Relaxed point defects in W2SeS3 (P-6m2)

Each is one defect in a periodic cell, named by the atoms that it adds and removes. Nearby atoms may have rearranged, and its site needn't be the most stable one. Unless it was free, the lattice is the bulk crystal's, which may come from another functional.

One W vacancy (S54Se18W35, charge -2), loosely relaxed in r2SCAN+rVV10:
107
Lattice="9.6015 0 0 4.8007 8.3151 0 0 0 25.3208" pbc="T T T"
W 6.406 1.863 0.021
W 7.922 4.696 0.01
W 12.819 7.383 0.012
Se 1.508 0.893 1.533
Se 3.107 3.634 1.632
Se 4.823 0.914 1.706
Se 8.086 0.974 1.745
Se 6.376 3.703 1.695
Se 9.532 3.726 1.663
Se 4.804 6.45 1.677
Se 8.019 6.5 1.735
Se 11.209 6.502 1.709
S 3.199 1.849 4.832
S 6.407 1.848 4.833
S 9.606 1.853 4.839
S 4.802 4.623 4.841
S 8.005 4.622 4.835
S 11.2 4.622 4.831
S 6.402 7.398 4.836
S 9.606 7.395 4.836
S 12.805 7.4 4.834
W 1.607 0.929 6.391
W 4.808 0.934 6.387
W 8.006 0.931 6.39
W 3.203 3.702 6.388
W 6.41 3.697 6.391
W 9.606 3.705 6.39
W 4.805 6.479 6.392
W 8.005 6.473 6.389
W 11.21 6.473 6.387
S 6.403 1.849 7.942
S 3.204 1.852 7.938
S 9.605 1.853 7.941
S 4.803 4.623 7.936
S 8.003 4.624 7.94
S 11.204 4.624 7.938
S 6.404 7.395 7.94
S 9.605 7.395 7.936
S 12.801 7.396 7.941
S 1.597 0.924 11.105
S 4.797 0.92 11.105
S 7.997 0.922 11.105
S 3.195 3.692 11.106
S 6.396 3.692 11.106
S 9.6 3.694 11.104
S 4.796 6.464 11.108
S 7.996 6.464 11.107
S 11.196 6.465 11.104
W 3.192 1.842 12.658
W 6.394 1.842 12.657
W 9.594 1.844 12.658
W 4.791 4.61 12.657
W 7.995 4.61 12.657
W 11.194 4.615 12.658
W 6.391 7.389 12.657
W 9.593 7.384 12.657
W 12.792 7.387 12.657
S 1.597 0.923 14.209
S 4.797 0.921 14.208
S 7.997 0.922 14.209
S 3.194 3.692 14.209
S 6.397 3.693 14.208
S 9.6 3.695 14.21
S 4.796 6.464 14.206
S 7.996 6.464 14.207
S 11.197 6.466 14.209
S 3.205 1.845 17.382
S 6.405 1.847 17.383
S 9.61 1.848 17.379
S 4.804 4.616 17.383
S 8.006 4.62 17.382
S 11.206 4.619 17.381
S 6.407 7.388 17.383
S 9.605 7.389 17.385
S 12.807 7.39 17.383
W 1.61 0.925 18.932
W 4.809 0.928 18.933
W 8.014 0.929 18.929
W 3.206 3.696 18.931
W 6.409 3.698 18.932
W 9.611 3.698 18.931
W 4.81 6.468 18.932
W 8.008 6.469 18.935
W 11.211 6.468 18.932
S 3.204 1.844 20.49
S 6.411 1.846 20.486
S 9.607 1.847 20.482
S 4.802 4.616 20.485
S 8.009 4.615 20.486
S 11.203 4.618 20.489
S 6.405 7.392 20.488
S 9.608 7.392 20.484
S 12.808 7.395 20.485
Se 8.034 6.457 23.547
Se 1.636 0.847 23.552
Se 4.855 0.92 23.593
Se 6.396 3.685 23.624
Se 9.567 3.694 23.641
Se 4.782 6.455 23.607
Se 11.221 6.5 23.606
Se 3.116 3.653 23.66
Se 8.278 1.073 23.881
W 3.208 1.737 25.282
W 4.765 4.592 25.31
W 11.108 4.672 25.311
W 6.44 7.277 25.287
W 9.613 7.398 25.305

One W vacancy (S54Se18W35, charge -1, atomic moments summing to 0.7 μB), loosely relaxed in r2SCAN+rVV10:
107
Lattice="9.6015 0 0 4.8007 8.3151 0 0 0 25.3208" pbc="T T T"
W 6.42 1.86 0.017
W 7.929 4.708 0.018
W 11.12 4.666 0.007
Se 1.503 0.885 1.548
Se 3.114 3.635 1.644
Se 4.809 0.918 1.694
Se 8.14 1.011 1.666
Se 6.38 3.698 1.7
Se 9.537 3.752 1.698
Se 4.798 6.449 1.679
Se 11.212 6.511 1.709
Se 8.016 6.504 1.75
S 3.199 1.849 4.843
S 6.404 1.851 4.845
S 9.604 1.853 4.847
S 4.799 4.622 4.849
S 8.002 4.622 4.846
S 11.2 4.623 4.843
S 6.4 7.398 4.846
S 9.604 7.396 4.847
S 12.804 7.398 4.845
W 1.605 0.932 6.399
W 4.806 0.933 6.397
W 8.007 0.932 6.398
W 3.203 3.701 6.398
W 6.406 3.703 6.399
W 9.606 3.705 6.398
W 4.805 6.476 6.399
W 8.005 6.475 6.396
W 11.208 6.474 6.397
S 3.202 1.851 7.946
S 6.402 1.851 7.946
S 9.602 1.853 7.948
S 4.8 4.623 7.946
S 8.002 4.624 7.947
S 11.202 4.624 7.946
S 6.402 7.395 7.947
S 9.602 7.394 7.944
S 12.803 7.396 7.946
S 1.596 0.922 11.109
S 4.796 0.922 11.109
S 7.997 0.922 11.109
S 3.196 3.693 11.109
S 6.397 3.693 11.109
S 9.597 3.693 11.109
S 4.796 6.465 11.109
S 7.997 6.465 11.109
S 11.197 6.465 11.109
W 3.192 1.842 12.659
W 6.393 1.842 12.659
W 9.593 1.842 12.659
W 4.792 4.613 12.659
W 7.993 4.613 12.659
W 11.193 4.613 12.659
W 6.393 7.385 12.659
W 9.593 7.385 12.659
W 12.793 7.385 12.659
S 1.596 0.921 14.21
S 4.796 0.922 14.209
S 7.997 0.922 14.21
S 3.196 3.693 14.21
S 6.397 3.693 14.209
S 9.597 3.693 14.21
S 4.796 6.465 14.209
S 7.997 6.465 14.209
S 11.197 6.465 14.21
S 3.205 1.845 17.372
S 6.406 1.846 17.372
S 9.608 1.846 17.37
S 4.804 4.616 17.372
S 8.006 4.618 17.372
S 11.206 4.618 17.372
S 6.406 7.388 17.372
S 9.606 7.389 17.374
S 12.807 7.39 17.372
W 1.61 0.925 18.921
W 4.81 0.927 18.921
W 8.013 0.927 18.919
W 3.207 3.696 18.919
W 6.41 3.697 18.92
W 9.611 3.697 18.92
W 4.809 6.469 18.92
W 8.009 6.468 18.922
W 11.211 6.469 18.921
S 3.204 1.844 20.475
S 6.41 1.845 20.473
S 9.608 1.847 20.47
S 4.803 4.615 20.47
S 8.008 4.615 20.472
S 11.204 4.617 20.474
S 6.405 7.39 20.472
S 9.608 7.391 20.471
S 12.808 7.393 20.473
Se 8.033 6.465 23.547
Se 1.635 0.835 23.56
Se 4.854 0.92 23.604
Se 6.402 3.685 23.632
Se 4.786 6.443 23.605
Se 11.21 6.492 23.611
Se 3.117 3.657 23.657
Se 9.55 3.682 23.69
Se 8.272 1.046 23.82
W 3.194 1.753 25.283
W 4.765 4.588 25.314
W 6.437 7.27 25.292
W 9.606 7.395 25.311
W 12.825 7.381 25.316

One interstitial S atom (S55Se18W36, charge -2), loosely relaxed in r2SCAN+rVV10:
109
Lattice="9.6015 0 0 4.8007 8.3151 0 0 0 25.3208" pbc="T T T"
Se 7.985 0.946 1.357
Se 1.635 0.952 1.358
Se 4.811 0.954 1.369
Se 3.225 3.703 1.368
Se 6.393 3.7 1.362
Se 9.609 3.694 1.397
Se 4.805 6.459 1.361
Se 7.999 6.485 1.397
Se 11.215 6.483 1.395
S 0.002 0.004 3.321
S 3.186 1.834 5.194
S 6.409 1.834 5.192
S 9.602 1.845 5.227
S 4.797 4.628 5.192
S 8.011 4.62 5.22
S 11.181 4.619 5.216
S 6.407 7.384 5.23
S 9.595 7.367 5.216
S 12.781 7.375 5.232
W 4.804 0.916 6.741
W 3.198 3.698 6.741
W 6.402 3.695 6.743
W 1.597 0.918 6.77
W 8.007 0.916 6.768
W 9.598 3.692 6.8
W 4.799 6.472 6.768
W 8.001 6.46 6.8
W 11.199 6.462 6.798
S 3.211 1.849 8.289
S 6.387 1.846 8.29
S 9.596 1.833 8.325
S 4.796 4.603 8.29
S 7.981 4.603 8.321
S 11.211 4.602 8.318
S 6.39 7.387 8.325
S 9.596 7.401 8.319
S 12.803 7.387 8.326
S 1.59 0.916 11.229
S 4.79 0.918 11.229
S 7.991 0.916 11.228
S 3.192 3.686 11.229
S 6.388 3.686 11.23
S 9.59 3.687 11.228
S 4.79 6.459 11.228
S 7.99 6.459 11.228
S 11.19 6.459 11.227
W 3.187 1.837 12.775
W 6.388 1.836 12.775
W 9.588 1.837 12.774
W 4.786 4.611 12.775
W 7.987 4.608 12.774
W 11.188 4.608 12.773
W 6.387 7.381 12.774
W 9.587 7.381 12.773
W 12.789 7.38 12.774
S 1.589 0.916 14.318
S 4.79 0.916 14.318
S 7.992 0.915 14.318
S 3.19 3.688 14.317
S 6.39 3.688 14.317
S 9.591 3.688 14.316
S 4.79 6.461 14.319
S 7.991 6.459 14.316
S 11.19 6.459 14.316
S 3.21 1.857 17.227
S 6.409 1.857 17.227
S 9.61 1.855 17.223
S 4.81 4.628 17.226
S 8.011 4.629 17.225
S 11.211 4.628 17.225
S 6.408 7.401 17.223
S 9.61 7.401 17.225
S 12.812 7.401 17.223
W 1.611 0.935 18.768
W 4.813 0.935 18.77
W 8.014 0.935 18.768
W 3.212 3.709 18.769
W 6.413 3.709 18.769
W 9.614 3.705 18.767
W 4.812 6.479 18.768
W 8.012 6.482 18.767
W 11.213 6.48 18.766
S 3.21 1.858 20.316
S 6.41 1.857 20.315
S 9.61 1.857 20.315
S 4.81 4.63 20.316
S 8.013 4.631 20.313
S 11.208 4.631 20.314
S 6.409 7.4 20.315
S 9.61 7.397 20.314
S 12.81 7.4 20.314
Se 1.604 0.933 23.292
Se 4.809 0.919 23.278
Se 8.015 0.932 23.294
Se 3.194 3.717 23.279
Se 6.426 3.719 23.277
Se 9.61 3.712 23.319
Se 4.809 6.488 23.294
Se 8.015 6.477 23.319
Se 11.196 6.472 23.32
W 9.604 1.845 24.998
W 3.215 1.862 24.956
W 6.391 1.863 24.953
W 4.805 4.614 24.953
W 8.001 4.622 25.013
W 11.204 4.616 25.015
W 6.396 7.403 24.999
W 9.597 7.405 25.015
W 12.805 7.398 24.998

One interstitial S atom (S55Se18W36, charge -1, atomic moments summing to 0.8 μB), loosely relaxed in r2SCAN+rVV10:
109
Lattice="9.6015 0 0 4.8007 8.3151 0 0 0 25.3208" pbc="T T T"
Se 4.805 1.25 1.382
Se 1.64 1.266 1.364
Se 7.967 1.264 1.367
Se 3.216 4.001 1.388
Se 6.39 4.001 1.389
Se 9.602 4.001 1.406
Se 4.798 6.79 1.384
Se 7.997 6.784 1.411
Se 11.206 6.781 1.409
S 4.8 8.309 3.32
S 3.195 1.518 5.182
S 6.411 1.516 5.182
S 9.607 1.488 5.202
S 4.802 4.303 5.184
S 8.014 4.299 5.199
S 11.189 4.299 5.2
S 6.427 7.045 5.223
S 12.773 7.041 5.228
S 9.601 7.053 5.206
W 4.808 0.605 6.731
W 3.203 3.378 6.731
W 6.411 3.375 6.731
W 1.611 0.59 6.752
W 8.003 0.589 6.752
W 9.601 3.372 6.77
W 4.804 6.148 6.753
W 8.013 6.136 6.78
W 11.197 6.138 6.78
S 3.212 1.533 8.28
S 6.395 1.531 8.28
S 9.602 1.512 8.296
S 4.802 4.287 8.279
S 7.996 4.282 8.303
S 11.207 4.279 8.302
S 6.4 7.064 8.308
S 9.6 7.088 8.308
S 12.803 7.065 8.31
S 1.6 0.845 11.221
S 4.8 0.845 11.221
S 8 0.845 11.221
S 3.201 3.616 11.222
S 6.399 3.616 11.222
S 9.601 3.616 11.221
S 4.8 6.388 11.223
S 8.001 6.387 11.222
S 11.201 6.387 11.221
W 3.197 1.768 12.767
W 6.396 1.768 12.767
W 9.597 1.768 12.766
W 4.796 4.54 12.768
W 7.997 4.539 12.767
W 11.197 4.539 12.767
W 6.397 7.312 12.767
W 9.597 7.312 12.766
W 12.797 7.312 12.767
S 1.599 0.851 14.311
S 4.8 0.851 14.311
S 8 0.851 14.31
S 3.199 3.623 14.311
S 6.4 3.623 14.311
S 9.6 3.622 14.31
S 4.799 6.396 14.311
S 8 6.394 14.31
S 11.2 6.394 14.31
S 3.201 1.942 17.231
S 6.401 1.942 17.23
S 9.602 1.941 17.229
S 4.801 4.714 17.23
S 8.001 4.714 17.229
S 11.202 4.714 17.229
S 6.401 7.486 17.229
S 9.602 7.486 17.23
S 12.802 7.486 17.229
W 1.604 1.025 18.773
W 4.804 1.025 18.774
W 8.005 1.025 18.773
W 3.204 3.797 18.773
W 6.405 3.797 18.773
W 9.605 3.796 18.771
W 4.804 6.569 18.773
W 8.005 6.569 18.772
W 11.205 6.569 18.772
S 3.2 1.949 20.319
S 6.401 1.949 20.319
S 9.601 1.949 20.317
S 4.801 4.721 20.318
S 8.003 4.721 20.317
S 11.2 4.721 20.318
S 6.401 7.492 20.319
S 9.601 7.491 20.319
S 12.801 7.492 20.319
Se 1.601 1.235 23.308
Se 4.804 1.215 23.295
Se 8.006 1.235 23.31
Se 3.197 4.019 23.299
Se 6.41 4.018 23.299
Se 9.602 4.01 23.333
Se 4.802 6.79 23.325
Se 8.006 6.774 23.331
Se 11.195 6.77 23.332
W 9.598 2.148 25.014
W 3.211 2.164 24.977
W 6.383 2.166 24.976
W 4.8 4.913 24.985
W 7.989 4.924 25.028
W 11.201 4.918 25.028
W 6.4 7.71 25.018
W 9.592 7.695 25.028
W 12.789 7.709 25.019

One interstitial Se atom (S54Se19W36, charge -2), relaxed in r2SCAN+rVV10:
109
Lattice="9.6015 0 0 4.8007 8.3151 0 0 0 25.3208" pbc="T T T"
Se 1.6 0.917 1.569
Se 4.799 0.918 1.569
Se 7.999 0.917 1.569
Se 3.2 3.687 1.568
Se 6.397 3.687 1.568
Se 9.6 3.688 1.57
Se 4.799 6.46 1.57
Se 8 6.46 1.57
Se 11.199 6.459 1.57
S 9.61 1.837 4.513
S 7.991 4.602 4.521
S 11.226 4.604 4.524
S 6.406 7.387 4.513
S 9.611 7.404 4.524
S 12.814 7.387 4.512
S 6.396 1.849 4.555
S 3.23 1.853 4.555
S 4.809 4.601 4.555
W 9.611 3.696 6.038
W 8.017 6.459 6.039
W 11.212 6.464 6.042
W 1.613 0.921 6.064
W 4.818 0.916 6.105
W 8.018 0.917 6.066
W 3.212 3.701 6.105
W 6.415 3.696 6.103
W 4.812 6.471 6.067
S 3.196 1.834 7.649
S 9.616 1.85 7.604
S 8.026 4.622 7.621
S 11.193 4.62 7.627
S 6.425 7.384 7.602
S 9.608 7.367 7.628
S 12.795 7.378 7.604
S 6.427 1.833 7.65
S 4.81 4.634 7.651
Se 4.799 8.313 9.548
S 9.589 3.678 11.445
S 7.973 6.478 11.445
S 11.203 6.477 11.446
S 1.603 0.933 11.492
S 4.791 0.944 11.467
S 7.974 0.927 11.495
S 3.206 3.691 11.469
S 6.373 3.689 11.474
S 4.784 6.462 11.493
W 9.587 1.84 13.029
W 7.984 4.615 12.993
W 11.187 4.611 12.991
W 6.381 7.394 13.03
W 9.581 7.395 12.991
W 12.786 7.39 13.032
W 3.187 1.848 13.053
W 6.382 1.852 13.057
W 4.788 4.615 13.057
S 9.59 3.71 14.541
S 8.003 6.462 14.541
S 11.169 6.458 14.541
S 1.585 0.925 14.583
S 4.788 0.907 14.571
S 7.993 0.925 14.582
S 3.173 3.707 14.571
S 6.408 3.709 14.574
S 4.789 6.474 14.582
S 3.205 1.854 17.456
S 6.404 1.854 17.456
S 9.605 1.853 17.456
S 4.805 4.625 17.456
S 8.007 4.626 17.459
S 11.203 4.626 17.457
S 6.404 7.396 17.456
S 9.605 7.395 17.457
S 12.805 7.396 17.457
W 1.606 0.932 19.002
W 4.808 0.931 19.001
W 8.008 0.932 19.002
W 3.207 3.705 19.001
W 6.408 3.704 19.001
W 9.609 3.702 19.003
W 4.807 6.476 19.002
W 8.007 6.477 19.003
W 11.208 6.476 19.003
S 3.204 1.853 20.544
S 6.405 1.853 20.544
S 9.605 1.851 20.547
S 4.805 4.624 20.544
S 8.006 4.625 20.545
S 11.205 4.624 20.546
S 6.403 7.397 20.547
S 9.605 7.397 20.546
S 12.806 7.397 20.546
Se 1.598 0.916 23.502
Se 4.799 0.916 23.502
Se 8.001 0.916 23.502
Se 3.199 3.689 23.502
Se 6.399 3.688 23.503
Se 9.6 3.688 23.504
Se 4.799 6.462 23.502
Se 7.999 6.46 23.504
Se 11.2 6.46 23.504
W 3.194 1.835 25.194
W 6.394 1.834 25.194
W 9.594 1.834 25.195
W 4.793 4.608 25.194
W 7.993 4.606 25.196
W 11.194 4.606 25.196
W 6.393 7.378 25.195
W 9.594 7.379 25.196
W 12.795 7.378 25.195

One interstitial Se atom (S54Se19W36, charge -1, atomic moments summing to 0.8 μB), relaxed in r2SCAN+rVV10:
109
Lattice="9.6015 0 0 4.8007 8.3151 0 0 0 25.3208" pbc="T T T"
Se 1.608 0.838 1.555
Se 4.808 0.838 1.554
Se 8.007 0.837 1.555
Se 3.209 3.609 1.554
Se 6.406 3.609 1.553
Se 9.608 3.608 1.554
Se 4.807 6.38 1.553
Se 8.008 6.38 1.554
Se 11.208 6.38 1.554
S 9.605 1.537 4.509
S 3.218 1.559 4.527
S 6.394 1.557 4.526
S 4.805 4.309 4.53
S 7.999 4.306 4.505
S 11.209 4.302 4.505
S 6.404 7.086 4.496
S 9.602 7.113 4.499
S 12.804 7.086 4.493
W 1.617 0.612 6.049
W 8.001 0.611 6.048
W 9.604 3.397 6.037
W 4.806 6.171 6.049
W 8.017 6.158 6.025
W 11.197 6.16 6.024
W 4.811 0.628 6.077
W 3.205 3.402 6.079
W 6.414 3.399 6.078
S 3.196 1.54 7.624
S 6.415 1.538 7.625
S 9.609 1.512 7.593
S 4.805 4.328 7.624
S 8.017 4.324 7.609
S 11.191 4.323 7.609
S 6.431 7.068 7.577
S 9.603 7.076 7.602
S 12.773 7.064 7.571
Se 9.598 0.003 9.549
S 4.794 1.245 11.498
S 1.625 1.257 11.528
S 7.966 1.253 11.523
S 3.206 3.998 11.491
S 6.38 3.997 11.49
S 9.593 3.992 11.476
S 4.788 6.807 11.508
S 7.983 6.782 11.475
S 11.201 6.78 11.475
W 7.984 4.921 13.021
W 11.193 4.918 13.021
W 9.587 7.692 13.023
W 9.591 2.149 13.05
W 3.201 2.16 13.075
W 6.38 2.162 13.075
W 4.794 4.923 13.062
W 6.397 7.709 13.051
W 12.78 7.708 13.05
S 1.594 1.235 14.606
S 4.795 1.208 14.6
S 7.994 1.235 14.603
S 3.189 4.019 14.594
S 6.399 4.015 14.594
S 9.593 4.011 14.571
S 4.793 6.784 14.59
S 8.003 6.764 14.573
S 11.18 6.762 14.573
S 3.198 1.923 17.467
S 6.397 1.923 17.467
S 9.598 1.923 17.468
S 4.797 4.695 17.467
S 7.999 4.694 17.468
S 11.197 4.694 17.468
S 6.398 7.466 17.466
S 9.598 7.465 17.467
S 12.797 7.466 17.467
W 1.6 0.998 19.01
W 4.801 0.998 19.01
W 8.001 0.998 19.01
W 3.2 3.771 19.01
W 6.401 3.771 19.01
W 9.602 3.77 19.012
W 4.801 6.543 19.01
W 8.001 6.542 19.011
W 11.201 6.542 19.011
S 3.198 1.916 20.552
S 6.398 1.915 20.552
S 9.599 1.914 20.553
S 4.798 4.688 20.553
S 7.998 4.687 20.553
S 11.199 4.687 20.553
S 6.398 7.459 20.553
S 9.598 7.459 20.553
S 12.799 7.459 20.553
Se 1.606 0.845 23.492
Se 4.807 0.845 23.492
Se 8.008 0.845 23.492
Se 3.207 3.616 23.492
Se 6.407 3.616 23.492
Se 9.608 3.616 23.493
Se 4.807 6.389 23.492
Se 8.007 6.388 23.493
Se 11.208 6.388 23.493
W 3.201 1.759 25.182
W 6.401 1.758 25.182
W 9.602 1.758 25.183
W 4.801 4.53 25.181
W 8.001 4.53 25.183
W 11.202 4.53 25.183
W 6.401 7.302 25.183
W 9.601 7.302 25.183
W 12.802 7.302 25.183

One interstitial W atom (S54Se18W37, charge +2), relaxed in r2SCAN+rVV10:
109
Lattice="9.6015 0 0 4.8007 8.3151 0 0 0 25.3208" pbc="T T T"
W 3.932 1.443 0.009
W 7.138 1.474 0.001
W 10.328 1.47 0.004
W 5.554 4.202 0.009
W 8.733 4.218 0.012
W 11.914 4.208 0.009
W 7.15 6.969 0.003
W 10.32 6.965 -0.001
W 13.529 6.987 0.007
Se 2.296 0.495 1.698
Se 5.595 0.49 1.689
Se 8.74 0.533 1.692
Se 3.943 3.34 1.716
Se 7.15 3.302 1.715
Se 10.335 3.304 1.716
Se 5.543 6.066 1.694
Se 8.744 6.064 1.713
Se 11.941 6.067 1.701
W 3.965 1.409 3.342
S 5.581 2.301 4.847
S 8.778 2.282 4.845
S 3.973 5.064 4.843
S 7.173 5.067 4.843
S 10.381 5.065 4.842
S 5.571 7.832 4.834
S 8.775 7.848 4.835
S 11.98 7.83 4.837
S 2.368 2.3 4.856
W 3.983 1.377 6.421
W 7.186 1.355 6.388
W 10.379 1.353 6.39
W 8.785 4.143 6.38
W 5.575 4.157 6.391
W 11.987 4.16 6.396
W 7.169 6.922 6.381
W 10.396 6.916 6.384
W 13.584 6.914 6.383
S 2.37 2.296 7.944
S 5.59 2.297 7.943
S 8.78 2.294 7.935
S 3.981 5.066 7.949
S 7.188 5.066 7.933
S 10.37 5.065 7.939
S 5.577 7.828 7.945
S 8.78 7.827 7.935
S 11.98 7.831 7.943
S 1.5 0.946 11.105
S 4.701 0.946 11.104
S 7.902 0.947 11.104
S 3.101 3.719 11.104
S 6.302 3.719 11.104
S 9.502 3.718 11.104
S 4.701 6.49 11.105
S 7.902 6.49 11.104
S 11.102 6.49 11.104
W 3.097 1.865 12.65
W 6.299 1.865 12.65
W 4.699 4.637 12.65
W 11.099 4.637 12.65
W 9.499 1.865 12.65
W 7.899 4.637 12.65
W 6.299 7.408 12.65
W 9.499 7.408 12.65
W 12.699 7.409 12.65
S 1.504 0.944 14.198
S 4.704 0.944 14.197
S 7.905 0.944 14.198
S 3.104 3.716 14.197
S 6.305 3.716 14.198
S 9.505 3.716 14.198
S 4.704 6.487 14.198
S 7.905 6.487 14.198
S 11.105 6.487 14.198
S 3.35 1.799 17.315
S 6.55 1.8 17.315
S 9.751 1.799 17.314
S 4.95 4.571 17.315
S 8.15 4.572 17.315
S 11.351 4.572 17.315
S 6.55 7.343 17.315
S 9.751 7.343 17.315
S 12.951 7.343 17.315
W 1.756 0.878 18.863
W 4.957 0.878 18.863
W 8.157 0.878 18.863
W 3.356 3.65 18.863
W 6.556 3.65 18.863
W 9.757 3.65 18.862
W 4.956 6.421 18.864
W 8.157 6.422 18.863
W 11.358 6.422 18.863
S 3.354 1.796 20.41
S 6.555 1.796 20.409
S 9.754 1.796 20.408
S 4.954 4.568 20.41
S 8.155 4.568 20.408
S 11.355 4.568 20.409
S 6.554 7.34 20.411
S 9.755 7.34 20.41
S 12.955 7.34 20.41
Se 2.341 0.53 23.636
Se 5.535 0.529 23.634
Se 8.739 0.53 23.622
Se 3.938 3.294 23.639
Se 7.144 3.307 23.61
Se 10.337 3.304 23.614
Se 5.535 6.067 23.626
Se 8.737 6.068 23.609
Se 11.942 6.066 23.622

One interstitial W atom (S54Se18W37, charge +1, atomic moments summing to 0.8 μB), relaxed in r2SCAN+rVV10:
109
Lattice="9.6015 0 0 4.8007 8.3151 0 0 0 25.3208" pbc="T T T"
W 3.93 1.442 0.023
W 7.132 1.476 0
W 10.325 1.472 0.001
W 5.551 4.2 0.007
W 8.73 4.219 0.014
W 11.912 4.204 0.006
W 7.147 6.97 0.001
W 10.315 6.97 -0.002
W 13.528 6.988 0.007
Se 2.28 0.489 1.717
Se 5.6 0.488 1.707
Se 8.736 0.536 1.691
Se 3.94 3.348 1.731
Se 7.146 3.302 1.717
Se 10.334 3.303 1.716
Se 5.541 6.065 1.694
Se 8.741 6.067 1.713
Se 11.936 6.066 1.696
W 3.96 1.409 3.356
S 2.342 2.312 4.832
S 5.612 2.32 4.813
S 8.777 2.282 4.85
S 3.971 5.066 4.84
S 7.17 5.071 4.848
S 5.569 7.834 4.835
S 8.77 7.827 4.812
S 11.979 7.832 4.835
S 10.38 5.069 4.851
W 7.184 1.349 6.393
W 10.378 1.348 6.395
W 3.98 1.38 6.379
W 8.782 4.145 6.382
W 5.566 4.161 6.395
W 11.992 4.162 6.399
W 7.163 6.931 6.387
W 10.397 6.927 6.389
W 13.581 6.914 6.383
S 2.383 2.29 7.931
S 5.57 2.289 7.927
S 8.777 2.296 7.936
S 7.184 5.068 7.934
S 10.37 5.069 7.938
S 8.778 7.849 7.923
S 11.983 7.832 7.947
S 3.979 5.072 7.951
S 5.571 7.829 7.951
S 1.506 0.947 11.112
S 4.707 0.946 11.113
S 7.907 0.946 11.113
S 3.106 3.718 11.112
S 6.307 3.718 11.112
S 9.508 3.718 11.112
S 4.707 6.49 11.113
S 7.907 6.49 11.112
S 11.108 6.49 11.113
W 3.104 1.865 12.658
W 6.304 1.865 12.659
W 9.505 1.865 12.659
W 4.704 4.636 12.658
W 7.904 4.637 12.658
W 11.105 4.637 12.659
W 6.304 7.409 12.658
W 9.505 7.409 12.659
W 12.705 7.409 12.659
S 1.51 0.944 14.206
S 4.71 0.944 14.207
S 7.911 0.944 14.207
S 3.11 3.715 14.206
S 6.311 3.716 14.206
S 9.51 3.715 14.206
S 4.71 6.487 14.206
S 7.91 6.487 14.206
S 11.111 6.487 14.207
S 3.349 1.797 17.307
S 6.55 1.797 17.308
S 9.75 1.796 17.307
S 4.95 4.569 17.308
S 8.15 4.569 17.307
S 11.351 4.569 17.307
S 6.55 7.34 17.308
S 9.75 7.34 17.307
S 12.951 7.34 17.308
W 1.756 0.875 18.855
W 4.956 0.875 18.855
W 8.157 0.875 18.855
W 3.356 3.647 18.855
W 6.556 3.647 18.855
W 9.757 3.647 18.854
W 4.956 6.418 18.856
W 8.156 6.419 18.855
W 11.357 6.419 18.855
S 3.353 1.793 20.402
S 6.554 1.793 20.402
S 9.755 1.794 20.401
S 4.953 4.564 20.403
S 8.155 4.565 20.4
S 11.355 4.565 20.401
S 6.554 7.338 20.403
S 9.755 7.337 20.402
S 12.955 7.337 20.402
Se 2.343 0.534 23.643
Se 5.526 0.534 23.64
Se 8.734 0.53 23.624
Se 3.936 3.286 23.645
Se 7.143 3.308 23.61
Se 10.332 3.304 23.614
Se 5.532 6.066 23.628
Se 8.733 6.067 23.611
Se 11.94 6.066 23.625

Se in place of one W atom (S54Se19W35, charge +2), relaxed in r2SCAN+rVV10:
108
Lattice="9.6015 0 0 4.8007 8.3151 0 0 0 25.3208" pbc="T T T"
Se 9.61 1.247 0.001
W 3.342 1.791 0
W 6.254 1.819 0
W 4.78 4.593 0
W 8.012 4.702 0.002
W 12.753 7.338 0
W 6.418 7.369 0
W 9.614 7.427 0
Se 3.153 3.683 1.67
Se 6.424 3.698 1.675
Se 9.58 3.77 1.682
Se 4.796 6.46 1.702
Se 8.01 6.499 1.721
Se 11.193 6.488 1.739
Se 1.735 0.897 1.759
Se 4.819 0.903 1.801
Se 7.878 0.897 1.755
S 3.202 1.846 4.886
S 6.404 1.845 4.887
S 9.602 1.847 4.886
S 4.802 4.617 4.885
S 8.005 4.618 4.885
S 11.2 4.618 4.884
S 6.402 7.39 4.888
S 9.603 7.389 4.89
S 12.804 7.391 4.887
W 1.606 0.927 6.434
W 4.807 0.927 6.434
W 8.008 0.927 6.435
W 3.205 3.699 6.432
W 6.408 3.699 6.433
W 9.607 3.7 6.433
W 4.807 6.47 6.433
W 8.007 6.469 6.434
W 11.208 6.469 6.434
S 3.201 1.847 7.981
S 6.402 1.847 7.982
S 9.603 1.847 7.982
S 4.801 4.617 7.98
S 8.002 4.618 7.982
S 11.203 4.618 7.982
S 6.402 7.39 7.981
S 9.603 7.39 7.982
S 12.803 7.389 7.982
S 1.6 0.923 11.115
S 4.801 0.923 11.115
S 8.002 0.923 11.115
S 3.201 3.695 11.115
S 6.401 3.695 11.115
S 9.602 3.694 11.115
S 4.801 6.466 11.115
S 8.002 6.466 11.115
S 11.202 6.466 11.115
W 3.195 1.842 12.66
W 6.396 1.842 12.661
W 9.596 1.842 12.661
W 4.796 4.614 12.66
W 7.996 4.614 12.661
W 11.197 4.614 12.661
W 6.396 7.385 12.66
W 9.596 7.385 12.661
W 12.797 7.385 12.661
S 1.6 0.923 14.207
S 4.801 0.923 14.207
S 8.001 0.923 14.207
S 3.201 3.695 14.207
S 6.401 3.695 14.207
S 9.601 3.695 14.207
S 4.801 6.466 14.207
S 8.001 6.467 14.207
S 11.202 6.467 14.207
S 3.201 1.847 17.34
S 6.402 1.847 17.34
S 9.603 1.847 17.339
S 4.801 4.617 17.341
S 8.002 4.618 17.339
S 11.203 4.618 17.339
S 6.402 7.39 17.34
S 9.603 7.39 17.339
S 12.803 7.389 17.339
W 1.605 0.928 18.888
W 4.807 0.928 18.887
W 8.008 0.927 18.886
W 3.205 3.699 18.889
W 6.407 3.699 18.889
W 9.607 3.7 18.888
W 4.806 6.47 18.888
W 8.007 6.47 18.887
W 11.208 6.469 18.886
S 3.201 1.846 20.435
S 6.404 1.846 20.434
S 9.602 1.848 20.435
S 4.801 4.617 20.437
S 8.004 4.619 20.436
S 11.2 4.619 20.437
S 6.401 7.391 20.434
S 9.603 7.39 20.431
S 12.804 7.391 20.434
Se 4.819 0.904 23.52
Se 1.735 0.895 23.562
Se 7.877 0.898 23.567
Se 3.155 3.682 23.649
Se 6.425 3.698 23.648
Se 9.581 3.77 23.639
Se 4.796 6.46 23.619
Se 8.01 6.497 23.6
Se 11.194 6.491 23.58
W 11.17 4.7 25.318
